Relaxed surfaces of NaCu5 (P6/mmm)

Miller indices refer to the conventional cell with roughly a = 5.0 Å, c = 4.1 Å. A slab's termination, or an adsorbate's site, needn't be the most stable one. Unless it was free, the lattice is the bulk crystal's, which may come from another functional.

A (11-21) slab (50 Cu and 10 Na atoms), relaxed in r2SCAN:
60
Lattice="6.3619 0 0 -1.1104 12.6753 0 0 0 25.3487" pbc="T T F"
Cu -0.91 12.484 7.663
Na 4.398 1.825 8.109
Na 3.87 8.09 8.152
Cu 1.156 1.814 8.507
Cu 4.13 5.012 8.544
Cu 3.557 11.345 8.514
Cu 0.001 4.082 8.601
Cu 1.776 5.99 8.607
Cu 0.632 8.111 8.551
Cu -0.586 10.306 8.578
Cu 1.275 12.357 8.581
Cu 2.243 3.787 9.473
Cu 1.667 10.116 9.477
Cu 2.554 1.605 10.504
Cu 4.444 3.666 10.514
Cu 1.992 7.931 10.518
Cu 3.869 9.984 10.511
Cu 0.309 2.688 10.579
Cu 3.184 5.814 10.591
Cu -0.271 8.985 10.589
Cu 2.616 12.139 10.583
Na -0.586 12.19 10.621
Na -0.041 5.869 10.67
Cu 4.734 1.501 11.595
Cu 4.158 7.839 11.637
Cu 2.779 0.381 12.668
Cu 0.588 1.458 12.654
Na 2.491 3.547 12.674
Cu 5.672 3.547 12.674
Cu 4.394 5.635 12.694
Cu 2.203 6.713 12.681
Cu 0.011 7.795 12.691
Na 1.936 9.885 12.674
Cu 5.117 9.885 12.674
Cu 3.86 11.974 12.657
Cu -0.287 11.93 13.711
Cu 0.247 5.593 13.754
Na 5.023 1.225 14.679
Na 4.457 7.579 14.728
Cu 1.797 1.279 14.758
Cu 0.537 3.428 14.834
Cu 4.673 4.406 14.769
Cu 2.427 5.489 14.845
Cu 1.255 7.63 14.766
Cu 0.002 9.785 14.838
Cu 4.142 10.784 14.759
Cu 1.879 11.838 14.831
Cu 2.739 3.307 15.875
Cu 2.204 9.653 15.872
Cu 3.205 1.103 16.742
Cu 4.981 3.012 16.748
Cu 0.851 2.081 16.804
Cu 3.826 5.279 16.841
Cu 2.596 7.412 16.767
Cu 0.314 8.424 16.834
Cu 4.457 9.463 16.771
Cu 3.239 11.658 16.798
Na 0.584 5.268 17.24
Na 0.001 11.679 17.197
Cu 4.781 7.286 17.686

A (10-10) slab (20 Cu and 4 Na atoms), relaxed in r2SCAN with the first 12 atoms held:
24
Lattice="3.9807 0 0 0 4.9627 0 0 0 30.5786" pbc="T T F"
Cu 1.99 0 11.708
Na 0 2.481 11.708
Cu 0 0 13.14
Cu 1.99 1.241 13.857
Cu 1.99 3.722 13.857
Cu 0 2.481 14.573
Na 0 0 16.006
Cu 1.99 2.481 16.006
Cu 0 2.481 17.438
Cu 1.99 1.241 18.154
Cu 1.99 3.722 18.154
Cu 0 0 18.871
Na 0 0 7.254
Cu 1.99 2.481 7.509
Cu 0 2.481 8.877
Cu 1.99 1.226 9.555
Cu 1.99 3.737 9.555
Cu 0 0 10.243
Cu 1.99 0 20.315
Na 0 2.481 20.277
Cu 0 0 21.886
Cu 1.99 1.26 22.413
Cu 1.99 3.702 22.413
Cu 0 2.481 22.964

A (20-21) slab (60 Cu and 12 Na atoms), relaxed in r2SCAN:
72
Lattice="9.3815 0 0 -2.6252 9.5719 0 0 0 26.1658" pbc="T T F"
Na 0.022 0.007 7.312
Cu 3.282 3.466 8.238
Cu 1.985 8.272 8.219
Cu 6.32 0.467 8.421
Cu 0.969 2.838 8.433
Cu 5.641 2.808 8.403
Cu 4.967 5.249 8.403
Cu -0.329 7.632 8.433
Cu 4.363 7.614 8.421
Cu 7.963 2.217 8.782
Cu 6.676 6.934 8.759
Na 3.351 0.913 9.196
Na 1.985 5.697 9.163
Cu 6.827 4.443 9.752
Cu 5.45 9.225 9.883
Cu 0.373 1.381 10.238
Cu -1.61 8.571 10.226
Cu -0.274 3.785 10.282
Cu 4.464 3.798 10.291
Cu -0.931 6.175 10.271
Cu 3.111 8.575 10.29
Cu 2.088 3.135 10.538
Cu 0.756 7.932 10.556
Na 6.726 1.865 11.209
Na 5.436 6.617 11.184
Cu 2.072 0.563 11.802
Cu 0.743 5.358 11.854
Cu 3.746 2.313 12.14
Cu 3.084 4.709 12.129
Cu 7.744 4.705 12.1
Cu 2.431 7.099 12.144
Cu 6.475 9.488 12.123
Cu 1.782 9.493 12.154
Cu 5.416 4.063 12.511
Cu 4.137 8.842 12.458
Na 0.76 2.768 13.077
Na -0.567 7.577 13.089
Cu 5.438 1.503 13.708
Cu 4.159 6.282 13.655
Cu 3.1 0.857 14.043
Cu 7.793 0.852 14.012
Cu 7.144 3.246 14.022
Cu 6.491 5.635 14.037
Cu 5.829 8.032 14.026
Cu 1.831 5.64 14.065
Cu -0.549 4.987 14.312
Cu 0.746 0.21 14.364
Na 4.139 3.728 14.982
Na 2.849 8.48 14.956
Cu -0.562 2.413 15.61
Cu -1.895 7.21 15.628
Cu 1.803 1.773 15.939
Cu 6.464 1.77 15.876
Cu 1.125 4.17 15.895
Cu 5.111 6.547 15.874
Cu 0.468 6.559 15.884
Cu -0.179 8.964 15.927
Cu 4.125 1.12 16.283
Cu 2.748 5.901 16.414
Na 7.59 4.648 17.003
Na 6.224 9.432 16.97
Cu 2.899 3.411 17.407
Cu 1.612 8.128 17.384
Cu 5.88 0.306 17.745
Cu 0.522 2.713 17.733
Cu 5.212 2.731 17.744
Cu -0.776 7.507 17.732
Cu 4.608 5.096 17.762
Cu 3.934 7.537 17.763
Cu 7.59 2.073 17.947
Cu 6.293 6.879 17.927
Na 2.797 0.767 18.853

A (0001) slab (20 Cu and 4 Na atoms), relaxed in r2SCAN with the first 12 atoms held:
24
Lattice="4.9627 0 0 -2.4813 4.2978 0 0 0 28.7526" pbc="T T F"
Na 0 0 11.391
Cu 2.481 1.433 11.391
Cu 0 2.865 11.391
Cu 2.481 0 13.381
Cu -1.241 2.149 13.381
Cu 1.241 2.149 13.381
Na 0 0 15.371
Cu 2.481 1.433 15.371
Cu 0 2.865 15.371
Cu 2.481 0 17.362
Cu -1.241 2.149 17.362
Cu 1.241 2.149 17.362
Na 0 0 7.305
Cu 2.481 1.433 7.447
Cu 0 2.865 7.447
Cu 2.481 0 9.398
Cu -1.241 2.149 9.398
Cu 1.241 2.149 9.398
Cu 2.481 1.433 19.348
Cu 0 2.865 19.348
Na 0 0 19.392
Cu 2.481 0 21.301
Cu -1.241 2.149 21.301
Cu 1.241 2.149 21.301

A (11-21) slab (25 Cu and 5 Na atoms), relaxed in r2SCAN with the first 12 atoms held:
30
Lattice="6.3619 0 0 0.5552 6.3377 0 0 0 24.2958" pbc="T T F"
Cu 0.278 0.254 10.569
Cu 2.491 0.339 11.621
Cu 4.704 1.395 11.621
Cu 0.555 2.452 11.621
Cu 1.801 4.564 11.621
Na 4.982 4.564 11.621
Cu 2.768 2.536 12.674
Na 0.555 0.509 13.727
Cu 3.736 0.509 13.727
Cu 4.982 2.621 13.727
Cu 0.833 3.678 13.727
Cu 3.046 4.734 13.727
Na 0.039 0.036 7.155
Cu 6.606 3.13 7.48
Cu 3.695 6.308 7.48
Cu 4.261 2.112 7.552
Cu 2.476 4.06 7.552
Cu 4.716 4.321 8.437
Cu 4.473 0.179 9.463
Cu 5.679 2.293 9.526
Cu 0.569 4.44 9.463
Cu 2.78 5.457 9.526
Na 2.446 2.241 9.589
Cu 5.227 4.789 14.809
Cu 5.066 0.663 15.756
Cu 6.292 2.794 15.776
Cu 1.103 4.988 15.756
Cu 3.332 6.025 15.776
Na 3.089 2.831 16.144
Cu 0.894 0.819 16.671

A (10-11) slab (25 Cu and 5 Na atoms), relaxed in r2SCAN with the first 11 atoms held:
30
Lattice="4.9627 0 0 2.4813 5.8581 0 0 0 28.4489" pbc="T T F"
Cu 1.241 2.481 12.277
Cu 3.722 2.481 12.277
Na 4.963 5.41 12.277
Cu 2.481 4.359 13.251
Cu 4.963 0.904 13.738
Cu 4.963 3.308 14.224
Na 2.481 2.257 15.198
Cu 3.722 5.186 15.198
Cu 6.203 5.186 15.198
Cu 4.963 1.206 16.171
Cu 4.963 3.609 16.658
Cu 4.963 4.735 7.542
Cu 2.481 1.357 7.983
Cu 2.481 3.779 8.314
Na 4.963 2.647 9.328
Cu 3.711 5.628 9.352
Cu 6.214 5.628 9.352
Cu 2.481 1.647 10.352
Cu 2.481 4.055 10.806
Cu 4.963 0.605 11.294
Cu 2.481 0.152 17.152
Cu 1.233 2.024 18.121
Cu 3.729 2.024 18.121
Na 2.481 4.988 18.102
Cu 4.963 3.897 19.098
Cu 2.481 0.508 19.603
Cu 2.481 2.95 19.99
Cu 3.704 4.783 20.928
Cu 6.222 4.783 20.928
Na 4.963 1.723 21.173

A (21-32) slab (90 Cu and 18 Na atoms), relaxed in r2SCAN:
108
Lattice="6.3619 0 0 2.7607 21.2088 0 0 0 26.1464" pbc="T T F"
Na 3.763 1.809 7.347
Cu 0.677 1.797 7.551
Cu 5.944 3.872 7.984
Cu 7.318 14.458 8.024
Cu 3.615 4.839 8.099
Cu 5.011 15.456 8.096
Cu 7.52 10.155 8.244
Cu 8.88 20.828 8.166
Na 3.338 8.081 8.284
Na 4.724 18.708 8.259
Cu 1.386 5.754 8.358
Cu 2.795 16.387 8.377
Cu 6.59 8.008 8.709
Cu 7.994 18.639 8.698
Cu 5.332 10.082 9.169
Cu 6.908 16.476 9.23
Cu 6.734 20.666 9.193
Cu 1.716 0.506 9.3
Cu 5.504 5.867 9.251
Cu 3.031 11.108 9.363
Cu 7.158 12.217 9.377
Cu 5.79 1.576 9.523
Na 1.436 3.576 10.022
Cu 4.545 3.647 9.971
Na 2.852 14.155 9.985
Cu 5.946 14.262 9.972
Cu 3.287 5.805 10.262
Cu 4.672 16.414 10.254
Cu 4.979 12.057 10.549
Cu 3.593 1.439 10.582
Cu 1.065 6.731 10.572
Cu 2.442 17.354 10.576
Cu 5.186 7.795 10.692
Cu 6.555 18.392 10.671
Cu 4.019 9.849 11.189
Na 7.21 9.853 11.192
Cu 5.378 20.444 11.191
Na 8.584 20.43 11.213
Cu 1.385 1.279 11.646
Cu 2.811 11.896 11.68
Cu 5.545 2.33 11.818
Cu 3.016 7.671 11.809
Cu 6.948 12.924 11.773
Cu 4.401 18.272 11.805
Cu 3.339 3.35 12.1
Cu 4.739 13.959 12.071
Cu 2.099 5.448 12.424
Na 5.213 5.483 12.397
Cu 3.48 16.055 12.408
Na 6.616 16.093 12.394
Cu 7.179 7.505 12.869
Cu 8.57 18.114 12.872
Cu 1.1 3.254 13.083
Cu 4.974 8.561 13.073
Cu 2.486 13.869 13.063
Cu 6.354 19.166 13.073
Cu 2.769 9.617 13.277
Cu 4.138 20.217 13.274
Cu 6.468 1.068 13.738
Na 4.735 11.64 13.749
Cu 7.849 11.675 13.723
Na 3.331 1.03 13.752
Cu 6.609 13.773 14.047
Cu 5.209 3.164 14.075
Cu 6.932 9.452 14.338
Cu 4.403 14.793 14.328
Cu 8.308 20.06 14.341
Cu 3 4.199 14.374
Cu 0.775 5.227 14.466
Cu 2.201 15.843 14.5
Na 4.124 17.901 14.934
Na 2.738 7.269 14.954
Cu 5.929 7.274 14.958
Cu 7.331 17.888 14.956
Cu 4.762 9.328 15.454
Cu 6.153 19.939 15.475
Cu 4.968 5.066 15.598
Cu 2.521 10.392 15.574
Cu 6.355 15.684 15.564
Cu 3.905 20.977 15.57
Cu 5.276 0.708 15.893
Cu 6.661 11.318 15.884
Na 2.15 13.546 16.125
Cu 4.002 2.861 16.175
Na 0.734 2.968 16.162
Cu 5.403 13.476 16.175
Cu 4.158 15.547 16.623
Cu 2.79 4.905 16.77
Cu 6.917 6.014 16.783
Cu 8.231 16.616 16.847
Cu 3.04 0.647 16.916
Cu 4.444 11.255 16.895
Cu 4.616 7.041 16.978
Cu 5.975 17.666 16.954
Cu 3.358 9.115 17.438
Cu 4.715 19.692 17.448
Cu 0.791 0.736 17.77
Cu 2.2 11.369 17.788
Cu 2.428 6.968 17.902
Na 6.61 9.042 17.863
Na 7.985 19.624 17.887
Cu 6.333 12.284 18.048
Cu 3.828 17.504 17.98
Cu 4.937 1.666 18.05
Cu 2.63 2.665 18.122
Cu 4.004 13.25 18.162
Cu 2.909 15.326 18.595
Na 6.185 15.314 18.799

A (20-21) slab (30 Cu and 6 Na atoms), relaxed in r2SCAN with the first 14 atoms held:
36
Lattice="4.9627 0 0 2.4813 9.0474 0 0 0 25.5355" pbc="T T F"
Cu 2.481 2.822 10.562
Na 4.963 7.006 11.192
Cu 4.963 2.142 11.822
Cu 1.241 4.234 12.137
Cu 3.722 4.234 12.137
Cu 2.481 8.757 12.137
Cu 2.481 6.325 12.453
Na 2.481 1.461 13.083
Cu 4.963 5.645 13.713
Cu 4.963 3.213 14.028
Cu 3.722 7.737 14.028
Cu 6.203 7.737 14.028
Cu 4.963 0.781 14.344
Na 2.481 4.964 14.974
Na 4.964 0.084 7.32
Cu 2.479 4.096 8.195
Cu 2.482 1.7 8.43
Cu 3.735 6.225 8.398
Cu 6.187 6.223 8.398
Cu 4.964 8.283 8.748
Na 4.961 3.501 9.212
Cu 2.478 7.701 9.875
Cu 1.232 0.722 10.249
Cu 3.731 0.725 10.25
Cu 2.48 5.268 10.271
Cu 2.479 0.08 15.625
Cu 1.24 2.192 15.896
Cu 3.723 2.194 15.898
Cu 4.965 6.672 15.882
Cu 4.965 4.225 16.367
Na 2.481 8.565 17.024
Cu 2.479 3.705 17.378
Cu 2.481 1.231 17.725
Cu 3.699 5.778 17.75
Cu 6.229 5.78 17.75
Cu 4.963 7.877 17.931

A (30-31) slab (80 Cu and 16 Na atoms), relaxed in r2SCAN:
96
Lattice="9.9253 0 0 2.4813 12.692 0 0 0 25.6037" pbc="T T F"
Cu 2.486 1.795 7.543
Na 4.987 3.8 7.935
Na 9.907 3.795 7.935
Cu 3.746 10.017 8.156
Cu 6.182 10.012 8.165
Cu 8.709 9.99 8.164
Cu 11.148 9.995 8.151
Cu 4.97 12.114 8.209
Cu 2.49 7.912 8.264
Cu 7.438 7.901 8.272
Cu 9.927 12.071 8.316
Cu 2.49 5.587 8.812
Cu 7.448 5.579 8.841
Na 9.929 7.444 9.326
Na 4.961 7.459 9.345
Cu 2.464 11.763 9.259
Cu 7.466 11.76 9.266
Cu 1.219 1.148 9.429
Cu 3.754 1.147 9.427
Cu 6.236 1.146 9.453
Cu 8.658 1.147 9.452
Cu 2.488 3.248 9.453
Cu 7.445 3.225 9.554
Cu 2.481 9.408 10.14
Cu 7.441 9.403 10.145
Cu 4.972 2.788 10.74
Cu 9.923 2.786 10.741
Cu 1.239 4.886 10.78
Cu 3.729 4.886 10.785
Cu 6.191 4.902 10.792
Cu 8.702 4.9 10.786
Cu 2.477 7.018 10.753
Cu 7.444 7.024 10.762
Na 4.962 11.232 10.779
Na 9.931 11.213 10.821
Cu 4.952 0.399 11.426
Cu 9.944 0.394 11.422
Na 2.485 2.285 12.136
Cu 4.957 6.53 12.127
Cu 9.931 6.533 12.116
Cu 3.718 8.629 12.131
Cu 6.197 8.633 12.137
Cu 8.685 8.635 12.14
Cu 11.166 8.634 12.13
Na 7.443 2.277 12.164
Cu 2.491 10.743 12.165
Cu 7.438 10.751 12.151
Cu 4.962 4.16 12.803
Cu 9.926 4.166 12.801
Na 7.445 6.049 13.439
Cu 4.953 10.275 13.438
Cu 4.957 1.793 13.488
Cu 9.931 1.796 13.477
Na 2.478 6.042 13.468
Cu 9.931 10.267 13.453
Cu 3.726 12.389 13.472
Cu 6.203 12.384 13.474
Cu 8.684 12.383 13.464
Cu 11.173 12.385 13.467
Cu 4.944 7.932 14.181
Cu 9.936 7.927 14.177
Cu 7.444 1.302 14.841
Cu 1.234 3.44 14.819
Cu 3.724 3.44 14.823
Cu 6.186 3.426 14.817
Cu 8.697 3.424 14.812
Na 2.482 9.786 14.825
Na 7.439 9.805 14.783
Cu 2.485 1.308 14.851
Cu 4.965 5.54 14.862
Cu 9.916 5.538 14.864
Cu 4.963 11.61 15.464
Cu 9.928 11.616 15.459
Cu 7.443 5.101 16.049
Cu 2.475 5.078 16.151
Cu 3.744 7.178 16.174
Cu 6.23 7.179 16.152
Cu 8.652 7.18 16.151
Cu 11.134 7.179 16.176
Na 4.959 0.882 16.277
Na 9.927 0.867 16.259
Cu 4.98 9.255 16.345
Cu 9.904 9.258 16.338
Cu 2.473 2.739 16.792
Cu 7.44 2.747 16.763
Cu 2.473 0.415 17.339
Cu 7.45 0.425 17.332
Cu 7.442 8.947 17.288
Cu 2.474 8.904 17.395
Cu 3.698 11.002 17.448
Cu 8.66 11.029 17.44
Cu 11.187 11.006 17.439
Cu 6.221 11.023 17.452
Na 4.981 4.531 17.669
Na 9.901 4.526 17.669
Cu 2.476 6.531 18.061

A (21-32) slab (45 Cu and 9 Na atoms), relaxed in r2SCAN with the first 18 atoms held:
54
Lattice="6.3619 0 0 1.3804 10.6044 0 0 0 25.7269" pbc="T T F"
Cu 4.006 9.849 11.185
Na 7.187 9.849 11.185
Cu 1.38 1.315 11.605
Cu 5.529 2.35 11.815
Cu 3.038 7.652 11.815
Cu 3.316 3.385 12.024
Cu 2.071 5.456 12.444
Na 5.252 5.456 12.444
Cu 7.187 7.526 12.863
Cu 1.103 3.259 13.073
Cu 4.974 8.561 13.073
Cu 2.761 9.597 13.283
Na 3.316 1.063 13.702
Cu 6.497 1.063 13.702
Cu 5.252 3.133 14.122
Cu 3.038 4.168 14.332
Cu 6.909 9.471 14.332
Cu 0.825 5.204 14.541
Na 3.76 1.838 7.35
Cu 0.664 1.808 7.539
Cu 5.952 3.905 7.944
Cu 3.63 4.878 8.09
Cu 7.498 10.227 8.155
Cu 1.4 5.782 8.344
Na 3.337 8.099 8.296
Cu 6.619 8.035 8.703
Cu 5.522 5.883 9.249
Cu 5.349 10.059 9.175
Cu 1.719 0.507 9.279
Cu 5.803 1.576 9.523
Cu 4.566 3.654 9.938
Na 1.422 3.598 9.986
Cu 3.306 5.78 10.289
Cu 3.594 1.449 10.552
Cu 1.083 6.739 10.567
Cu 5.203 7.794 10.7
Na 2.742 7.278 14.954
Cu 5.941 7.275 14.957
Cu 4.763 9.347 15.451
Cu 4.976 5.066 15.599
Cu 2.516 10.385 15.562
Cu 5.275 0.749 15.851
Cu 3.995 2.878 16.183
Na 0.751 2.96 16.185
Cu 2.77 4.919 16.727
Cu 6.905 6.033 16.809
Cu 3.048 0.666 16.894
Cu 4.617 7.043 16.973
Cu 3.365 9.116 17.434
Cu 0.806 0.737 17.77
Cu 2.435 6.97 17.901
Na 6.606 9.056 17.851
Cu 4.951 1.666 18.035
Cu 2.644 2.67 18.133

A (21-32) slab (45 Cu and 9 Na atoms), relaxed in r2SCAN with the first 21 atoms held:
54
Lattice="6.3619 0 0 1.3804 10.6044 0 0 0 26.3561" pbc="T T F"
Cu 5.252 10.1 11.185
Cu 1.658 0.531 11.395
Cu 5.529 5.834 11.395
Cu 5.807 1.567 11.605
Na 1.38 3.637 12.024
Cu 4.561 3.637 12.024
Cu 3.316 5.708 12.444
Cu 3.594 1.441 12.654
Cu 1.103 6.743 12.654
Cu 5.252 7.778 12.863
Cu 4.006 9.849 13.283
Na 7.187 9.849 13.283
Cu 1.38 1.315 13.702
Cu 5.529 2.35 13.912
Cu 3.038 7.652 13.912
Cu 3.316 3.385 14.122
Cu 2.071 5.456 14.541
Na 5.252 5.456 14.541
Cu 7.187 7.526 14.961
Cu 1.103 3.259 15.171
Cu 4.974 8.561 15.171
Cu 2.055 2.021 7.6
Cu 6.106 3.04 7.695
Cu 3.886 3.966 7.958
Na 5.76 6.304 8.001
Cu 2.643 6.175 8.308
Cu 1.646 4.021 8.848
Cu 1.528 8.28 8.77
Cu 5.546 9.329 8.933
Cu 3.303 10.326 9.009
Cu 0.701 1.804 9.535
Na 3.93 1.747 9.557
Cu 5.788 3.936 9.886
Cu 7.476 10.232 10.134
Cu 3.577 4.94 10.155
Cu 1.325 5.964 10.291
Cu 6.49 8.027 10.75
Na 3.354 8.018 10.776
Cu 2.755 9.532 15.423
Cu 6.481 1.047 15.774
Na 3.286 1.088 15.755
Cu 5.265 3.129 16.218
Cu 2.983 4.21 16.441
Cu 6.927 9.42 16.471
Cu 0.729 5.24 16.551
Cu 5.832 7.261 17.005
Na 2.718 7.217 17.419
Cu 4.688 9.458 17.407
Cu 4.938 5.08 17.57
Cu 2.461 10.467 17.647
Cu 5.166 0.816 17.805
Cu 3.984 2.902 18.202
Na 0.882 2.945 18.464
Cu 2.969 0.815 18.721

A (21-31) slab (35 Cu and 7 Na atoms), relaxed in r2SCAN with the first 14 atoms held:
42
Lattice="6.3619 0 0 3.046 8.8733 0 0 0 24.8467" pbc="T T F"
Cu 5.537 8.814 10.919
Cu 3.324 7.788 11.17
Cu 7.472 6.762 11.421
Cu 4.704 0.273 11.922
Na 3.046 4.71 11.922
Cu 6.227 4.71 11.922
Cu 4.982 2.658 12.423
Cu 2.768 1.632 12.674
Cu 0.555 0.606 12.925
Cu 7.195 2.99 13.426
Na 5.537 7.427 13.426
Cu 8.718 7.427 13.426
Cu 7.472 5.374 13.927
Cu 5.259 4.348 14.178
Na 4.947 5.488 7.272
Cu 8.137 5.338 7.532
Cu 6.57 0.986 7.615
Cu 6.888 3.305 8.036
Cu 4.675 2.308 8.227
Cu 2.377 1.371 8.504
Na 7.47 8.145 8.712
Cu 2.788 3.709 8.926
Cu 4.246 8.156 8.944
Cu 3.062 6.074 9.446
Cu 7.185 5.084 9.682
Cu 4.983 4.071 9.879
Cu 3.713 2.005 10.439
Cu 5.273 6.448 10.387
Na 6.884 1.989 10.474
Cu 3.003 3.315 14.476
Na 5.031 1.295 14.807
Cu 1.79 1.25 14.915
Cu 3.275 5.693 14.957
Cu 3.59 8.022 15.572
Cu 7.706 7.084 15.657
Cu 5.48 6.119 15.843
Cu 4.316 3.989 16.358
Cu 5.859 8.428 16.405
Na 7.455 4.044 16.703
Cu 3.237 1.89 16.794
Cu 5.052 0.107 17.141
Cu 0.943 0.951 17.113
